Relaxed structures from a DFT study of a vacancy of N next to interstitial H in Si3N4 (P63/m)

They can include metastable forms and reference structures, such as a clean host or a free molecule. Learned potentials proposed many of the starting structures, and made any amorphous part.

A periodic cell (HN95Si72, charge +2), relaxed in HSE06:
168
Lattice="0 -13.1593 0 11.3963 -6.5797 0 -3.7988 6.5797 11.6104" pbc="T T T"
N 8.616 -15.31 0.727
Si 5.393 -14.696 0.726
Si 10.032 -14.313 0.725
N 5.242 -12.949 0.726
N 1.36 -11.193 0.727
N 8.979 -11.246 0.725
Si 7.33 -11.14 0.725
Si -0.215 -10.477 0.726
N 0.009 -8.769 0.723
N 4.865 -8.776 0.724
H 7.632 -8.469 0.726
Si 1.596 -8.095 0.724
Si 9.338 -7.978 0.727
Si 6.104 -7.617 0.724
N 1.41 -6.374 0.725
N 9.016 -6.329 0.726
N 5.172 -4.602 0.725
Si 3.583 -3.9 0.726
N 1.009 -2.152 0.726
N 3.798 -2.186 0.728
Si 2.424 -1.144 0.727
N 10.379 -17.551 2.181
Si 7.816 -15.81 2.182
N 6.224 -15.124 2.182
N 2.408 -13.357 2.178
N 9.997 -13.368 2.182
Si 5.099 -12.045 2.206
Si 9.846 -11.659 2.212
Si 2.185 -11.638 2.18
N 6.57 -11.066 2.198
N 3.781 -10.962 2.17
Si 4.009 -9.255 2.186
N 10.009 -8.554 2.168
N 2.443 -8.537 2.17
N 6.192 -6.764 2.181
Si 1.393 -5.431 2.175
Si 8.977 -5.39 2.199
Si 6.009 -5.018 2.183
N 0.009 -4.382 2.165
N 2.779 -4.399 2.175
N 7.599 -4.367 2.176
Si 0.229 -2.676 2.178
N 7.59 -8.779 3.524
N 8.618 -15.325 3.635
Si 5.382 -14.696 3.64
Si 10.026 -14.316 3.64
N 5.179 -12.972 3.644
N 1.369 -11.191 3.633
N 8.981 -11.188 3.626
Si -0.21 -10.48 3.637
Si 7.402 -10.495 3.634
N 0.009 -8.769 3.626
N 4.827 -8.768 3.624
Si 1.598 -8.095 3.628
Si 9.178 -8.088 3.63
Si 6.211 -7.735 3.63
N 1.41 -6.372 3.624
N 8.997 -6.37 3.625
N 5.168 -4.607 3.629
Si 3.58 -3.908 3.633
N 1.008 -2.158 3.623
N 3.791 -2.198 3.633
Si 2.422 -1.148 3.633
Si 5.173 -12.009 5.089
Si 2.207 -11.641 5.084
N 3.8 -10.967 5.077
N 6.582 -10.988 5.068
Si 4.01 -9.255 5.084
N 2.432 -8.546 5.075
N -1.404 -6.782 5.084
N 6.195 -6.788 5.07
Si 1.378 -5.426 5.078
Si 8.977 -5.423 5.087
Si -1.585 -5.063 5.092
Si 6.009 -5.059 5.078
N 0 -4.383 5.072
N 2.776 -4.404 5.082
N 7.597 -4.386 5.078
Si 0.206 -2.669 5.077
Si 7.81 -2.671 5.086
N -1.385 -1.972 5.068
N 6.221 -1.976 5.087
N 2.393 -0.204 5.083
N -1.021 2.176 5.081
N 8.61 -15.327 6.538
N 5.211 -12.957 6.535
N 1.372 -11.193 6.533
N 8.969 -11.188 6.532
Si -0.212 -10.486 6.533
Si 7.386 -10.488 6.528
N 0 -8.773 6.53
N 4.821 -8.755 6.529
N 7.597 -8.774 6.504
Si 1.591 -8.1 6.527
Si 9.186 -8.097 6.529
Si -1.379 -7.733 6.535
Si 6.218 -7.734 6.526
N 1.409 -6.375 6.526
N 9.002 -6.376 6.531
N 5.168 -4.615 6.528
Si 3.586 -3.91 6.531
N 1.014 -2.17 6.526
Si 5.386 -1.521 6.536
Si 2.417 -1.153 6.531
N 3.796 -2.195 6.558
Si 5.178 -12.002 7.979
N 3.8 -10.966 7.986
N 6.577 -10.982 7.979
Si 4.012 -9.251 7.98
N 2.427 -8.552 7.978
N -1.408 -6.782 7.984
N 6.196 -6.784 7.976
Si 1.373 -5.43 7.971
Si -1.592 -5.061 7.982
Si 6.013 -5.063 7.969
N 0 -4.386 7.984
N 2.781 -4.407 7.992
N 7.597 -4.383 7.989
Si 0.209 -2.674 7.973
Si 7.805 -2.669 7.985
N -1.37 -1.967 7.979
N 6.21 -1.975 7.996
N 2.397 -0.208 7.989
Si -2.42 1.154 7.981
Si 2.209 1.521 7.98
N -1.022 2.174 7.982
Si 7.388 -10.48 9.425
N -0.007 -8.778 9.436
N 7.607 -8.769 9.426
N 4.821 -8.746 9.43
Si 1.584 -8.116 9.423
Si -1.376 -7.728 9.432
Si 6.227 -7.736 9.422
N 1.379 -6.392 9.417
N -2.43 -4.61 9.432
N 5.181 -4.611 9.434
Si 3.603 -3.916 9.426
N 1.026 -2.186 9.433
Si -2.201 -1.514 9.43
Si 5.379 -1.509 9.434
Si 2.412 -1.155 9.429
N -2.39 0.207 9.435
N 5.2 0.209 9.439
N 1.371 1.973 9.432
Si -0.218 2.671 9.43
N -2.791 4.422 9.44
N 3.791 -2.2 9.537
Si 6.047 -5.08 10.849
Si 5.178 -11.97 10.865
N 6.58 -10.971 10.88
N 3.801 -10.946 10.888
Si 4.017 -9.231 10.882
N 2.426 -8.544 10.882
N -1.392 -6.777 10.887
N 6.199 -6.789 10.879
Si 1.299 -5.465 10.855
Si -1.614 -5.059 10.884
N 2.771 -4.487 10.863
N -0.018 -4.382 10.891
N 7.606 -4.382 10.896
Si 0.21 -2.675 10.872
Si 7.826 -2.677 10.885
N -1.357 -1.957 10.887
N 6.21 -1.975 10.896
N 2.393 -0.184 10.878
Si -2.406 1.148 10.885
Si 2.211 1.562 10.878
N -1.019 2.18 10.887

A periodic cell (HN95Si72, charge +2), relaxed in DD-r2SCAN (24.8% exact exchange):
168
Lattice="0 -13.1054 0 11.3496 -6.5527 0 -3.7832 6.5527 11.5686" pbc="T T T"
N 8.578 -15.249 0.724
Si 5.367 -14.634 0.724
Si 9.988 -14.257 0.723
N 5.212 -12.896 0.723
N 8.945 -11.198 0.723
N 1.356 -11.149 0.724
Si 7.305 -11.086 0.723
Si -0.213 -10.436 0.723
N 0.008 -8.734 0.721
N 4.843 -8.743 0.721
H 7.599 -8.437 0.723
Si 1.588 -8.061 0.722
Si 9.3 -7.944 0.724
Si 6.076 -7.589 0.722
N 1.403 -6.347 0.722
N 8.976 -6.303 0.724
N 5.152 -4.586 0.723
Si 3.57 -3.886 0.723
N 3.781 -2.179 0.725
N 1.002 -2.147 0.724
Si 2.411 -1.142 0.725
N 10.337 -17.479 2.173
Si 7.78 -15.746 2.174
N 6.195 -15.062 2.174
N 2.395 -13.306 2.17
N 9.955 -13.316 2.174
Si 5.079 -11.995 2.198
Si 2.176 -11.594 2.173
Si 9.807 -11.614 2.204
N 6.545 -11.021 2.188
N 3.765 -10.918 2.163
Si 3.989 -9.219 2.179
N 2.43 -8.502 2.162
N 9.965 -8.519 2.16
N 6.166 -6.74 2.173
Si 1.388 -5.408 2.168
Si 8.94 -5.367 2.191
Si 5.984 -5.002 2.175
N 0.008 -4.365 2.159
N 2.769 -4.382 2.168
N 7.566 -4.35 2.168
Si 0.224 -2.666 2.171
N 7.558 -8.745 3.514
N 8.58 -15.264 3.621
Si 5.358 -14.634 3.627
Si 9.982 -14.26 3.626
N 5.157 -12.917 3.63
N 1.364 -11.147 3.62
N 8.945 -11.145 3.613
Si 7.373 -10.454 3.621
Si -0.207 -10.438 3.624
N 0.008 -8.735 3.613
N 4.804 -8.734 3.611
Si 1.589 -8.06 3.615
Si 9.138 -8.053 3.617
Si 6.183 -7.707 3.617
N 1.403 -6.345 3.612
N 8.959 -6.343 3.612
N 5.148 -4.59 3.616
Si 3.568 -3.894 3.62
N 1.001 -2.152 3.611
N 3.775 -2.19 3.62
Si 2.409 -1.147 3.62
Si 5.153 -11.959 5.07
Si 2.197 -11.596 5.066
N 3.783 -10.923 5.059
N 6.556 -10.942 5.05
Si 3.989 -9.217 5.066
N 2.419 -8.511 5.057
N -1.399 -6.758 5.065
N 6.169 -6.763 5.052
Si 1.373 -5.403 5.06
Si 8.941 -5.399 5.069
Si -1.579 -5.046 5.074
Si 5.984 -5.042 5.061
N -0.002 -4.366 5.055
N 2.766 -4.385 5.064
N 7.565 -4.369 5.06
Si 0.202 -2.659 5.059
Si 7.774 -2.66 5.067
N -1.383 -1.964 5.05
N 6.192 -1.967 5.068
N 2.383 -0.207 5.065
N -1.016 2.168 5.063
N 8.572 -15.266 6.514
N 5.188 -12.902 6.512
N 1.367 -11.15 6.51
N 8.934 -11.145 6.508
Si -0.21 -10.445 6.509
Si 7.357 -10.447 6.505
N -0.001 -8.738 6.507
N 4.798 -8.721 6.506
N 7.565 -8.739 6.481
Si 1.582 -8.066 6.503
Si 9.147 -8.063 6.506
Si -1.376 -7.704 6.512
Si 6.19 -7.705 6.503
N 1.402 -6.348 6.503
N 8.965 -6.349 6.508
N 5.148 -4.598 6.504
Si 3.572 -3.896 6.508
N 1.007 -2.164 6.503
N 3.779 -2.187 6.534
Si 5.362 -1.514 6.513
Si 2.404 -1.152 6.508
N 6.169 -6.76 7.947
Si 1.368 -5.407 7.943
Si 5.988 -5.046 7.94
Si 0.204 -2.664 7.945
Si 5.157 -11.952 7.95
N 3.783 -10.922 7.957
N 6.551 -10.937 7.951
Si 3.992 -9.214 7.951
N 2.414 -8.516 7.95
N -1.403 -6.758 7.956
Si -1.586 -5.044 7.954
N -0.002 -4.37 7.955
N 2.771 -4.389 7.964
N 7.565 -4.367 7.96
Si 7.769 -2.659 7.956
N -1.368 -1.959 7.951
N 6.182 -1.967 7.968
N 2.386 -0.211 7.961
Si -2.409 1.15 7.953
Si 2.2 1.511 7.952
N -1.017 2.165 7.954
Si 7.359 -10.438 9.391
N -0.008 -8.742 9.403
N 4.798 -8.713 9.397
N 7.574 -8.735 9.393
Si 1.575 -8.081 9.389
Si -1.374 -7.699 9.398
Si 6.198 -7.708 9.388
N 1.373 -6.364 9.385
N -2.419 -4.593 9.398
N 5.161 -4.594 9.4
Si 3.589 -3.902 9.393
N 1.019 -2.18 9.399
Si -2.194 -1.507 9.396
Si 5.355 -1.502 9.4
Si 2.399 -1.154 9.395
N -2.381 0.208 9.401
N 5.178 0.209 9.406
N 1.366 1.963 9.398
Si -0.215 2.659 9.396
N -2.782 4.401 9.406
N 3.774 -2.192 9.501
Si 5.157 -11.92 10.826
N 3.784 -10.903 10.849
N 6.554 -10.926 10.842
Si 3.996 -9.193 10.843
N 2.413 -8.508 10.843
N -1.389 -6.753 10.848
N 6.172 -6.764 10.84
Si 1.295 -5.442 10.817
Si 6.023 -5.061 10.81
Si -1.608 -5.042 10.845
N 2.762 -4.468 10.827
Si 0.206 -2.666 10.833
Si 7.791 -2.667 10.845
N -1.354 -1.949 10.849
N 2.383 -0.188 10.84
Si -2.395 1.144 10.846
Si 2.201 1.551 10.839
N -1.014 2.17 10.848
N -0.018 -4.365 10.852
N 7.575 -4.366 10.856
N 6.181 -1.967 10.857

A periodic cell (HN95Si72, charge +2), relaxed in r2SCAN:
168
Lattice="0 -13.173 0 11.4081 -6.5865 0 -3.8027 6.5865 11.6245" pbc="T T T"
N 8.622 -15.327 0.728
Si 5.396 -14.71 0.727
Si 10.039 -14.33 0.726
N 5.238 -12.964 0.727
N 8.993 -11.255 0.726
N 1.362 -11.207 0.728
Si 7.342 -11.149 0.726
Si -0.214 -10.49 0.727
N 0.008 -8.779 0.724
N 4.865 -8.788 0.725
H 7.64 -8.47 0.727
Si 1.596 -8.102 0.725
Si 9.344 -7.988 0.728
Si 6.106 -7.629 0.725
N 1.411 -6.38 0.726
N 9.026 -6.335 0.728
N 5.178 -4.608 0.726
Si 3.588 -3.906 0.727
N 1.008 -2.159 0.727
N 3.8 -2.19 0.729
Si 2.423 -1.148 0.728
N 10.39 -17.569 2.184
Si 7.82 -15.827 2.185
N 6.228 -15.139 2.184
N 2.406 -13.374 2.181
N 10.006 -13.384 2.185
Si 5.104 -12.056 2.209
Si 2.186 -11.655 2.183
Si 9.858 -11.674 2.216
N 6.578 -11.079 2.2
N 3.783 -10.975 2.173
Si 4.009 -9.267 2.19
N 10.019 -8.562 2.171
N 2.442 -8.546 2.173
N 6.194 -6.774 2.184
Si 1.396 -5.437 2.178
Si 8.987 -5.395 2.202
Si 6.015 -5.027 2.185
N 0.009 -4.388 2.169
N 2.784 -4.405 2.179
N 7.606 -4.372 2.179
Si 0.226 -2.68 2.181
N 7.597 -8.79 3.529
N 8.624 -15.342 3.639
Si 5.386 -14.709 3.644
Si 10.033 -14.334 3.644
N 5.184 -12.984 3.648
N 1.37 -11.205 3.637
N 8.991 -11.202 3.631
Si -0.209 -10.492 3.642
Si 7.412 -10.508 3.638
N 0.008 -8.779 3.631
N 4.829 -8.779 3.629
Si 1.598 -8.102 3.633
Si 9.186 -8.095 3.634
Si 6.214 -7.747 3.634
N 1.411 -6.378 3.629
N 9.006 -6.376 3.629
N 5.175 -4.614 3.634
Si 3.586 -3.914 3.638
N 1.007 -2.163 3.628
N 3.794 -2.201 3.638
Si 2.421 -1.152 3.638
Si 5.18 -12.021 5.095
Si 2.208 -11.657 5.09
N 3.802 -10.98 5.083
N 6.59 -10.999 5.074
Si 4.01 -9.265 5.091
N 2.432 -8.555 5.082
N -1.407 -6.793 5.09
N 6.2 -6.798 5.076
Si 1.381 -5.431 5.085
Si 8.987 -5.427 5.093
Si -1.587 -5.072 5.098
Si 6.015 -5.068 5.085
N -0.001 -4.389 5.079
N 2.78 -4.409 5.089
N 7.604 -4.392 5.085
Si 0.203 -2.673 5.084
Si 7.814 -2.674 5.092
N -1.389 -1.974 5.075
N 6.225 -1.977 5.093
N 2.394 -0.208 5.09
N -1.021 2.178 5.087
N 8.616 -15.344 6.546
N 5.215 -12.969 6.543
N 1.374 -11.207 6.541
N 8.979 -11.203 6.54
Si -0.211 -10.499 6.541
Si 7.395 -10.501 6.536
N -0.001 -8.783 6.539
N 4.822 -8.766 6.537
N 7.604 -8.784 6.512
Si 1.591 -8.107 6.535
Si 9.194 -8.104 6.537
Si -1.383 -7.744 6.543
Si 6.222 -7.745 6.534
N 1.41 -6.381 6.534
N 9.011 -6.381 6.539
N 5.175 -4.623 6.535
Si 3.591 -3.916 6.54
N 1.012 -2.174 6.534
Si 5.39 -1.521 6.544
Si 2.416 -1.158 6.54
N 3.798 -2.198 6.566
Si 5.184 -12.014 7.989
N 3.802 -10.979 7.996
N 6.585 -10.994 7.989
Si 4.012 -9.261 7.99
N 2.427 -8.56 7.989
N -1.411 -6.793 7.994
N 6.201 -6.794 7.985
Si 1.376 -5.435 7.982
Si -1.594 -5.07 7.992
Si 6.019 -5.072 7.978
N -0.002 -4.392 7.993
N 2.786 -4.412 8.002
N 7.604 -4.389 7.998
Si 0.205 -2.678 7.983
Si 7.809 -2.673 7.995
N -1.374 -1.969 7.989
N 6.214 -1.977 8.006
N 2.398 -0.212 7.999
Si -2.421 1.156 7.991
Si 2.212 1.519 7.99
N -1.022 2.176 7.992
Si 7.397 -10.492 9.437
N -0.008 -8.788 9.448
N 4.823 -8.757 9.442
N 7.613 -8.779 9.438
Si 1.584 -8.122 9.435
Si -1.381 -7.739 9.444
Si 6.23 -7.747 9.433
N 1.38 -6.397 9.43
N -2.433 -4.617 9.444
N 5.188 -4.617 9.445
Si 3.609 -3.922 9.438
N 1.025 -2.191 9.444
Si -2.206 -1.515 9.441
Si 5.383 -1.509 9.446
Si 2.411 -1.16 9.441
N -2.393 0.208 9.446
N 1.373 1.973 9.443
Si -0.216 2.672 9.441
N 3.793 -2.203 9.549
N 5.205 0.21 9.451
N -2.796 4.423 9.452
Si 5.185 -11.982 10.878
N 3.804 -10.959 10.901
N 6.587 -10.983 10.894
Si 4.018 -9.24 10.896
N 2.426 -8.552 10.896
N -1.397 -6.788 10.901
N 6.204 -6.798 10.892
Si 1.301 -5.47 10.869
Si -1.617 -5.068 10.898
Si 6.055 -5.087 10.861
N 2.775 -4.492 10.877
N -0.02 -4.388 10.904
N 7.614 -4.389 10.908
Si 0.206 -2.68 10.884
Si 7.832 -2.681 10.898
N -1.361 -1.96 10.901
N 6.216 -1.976 10.909
N 2.391 -0.187 10.891
Si -2.407 1.15 10.898
Si 2.213 1.56 10.891
N -1.019 2.181 10.9
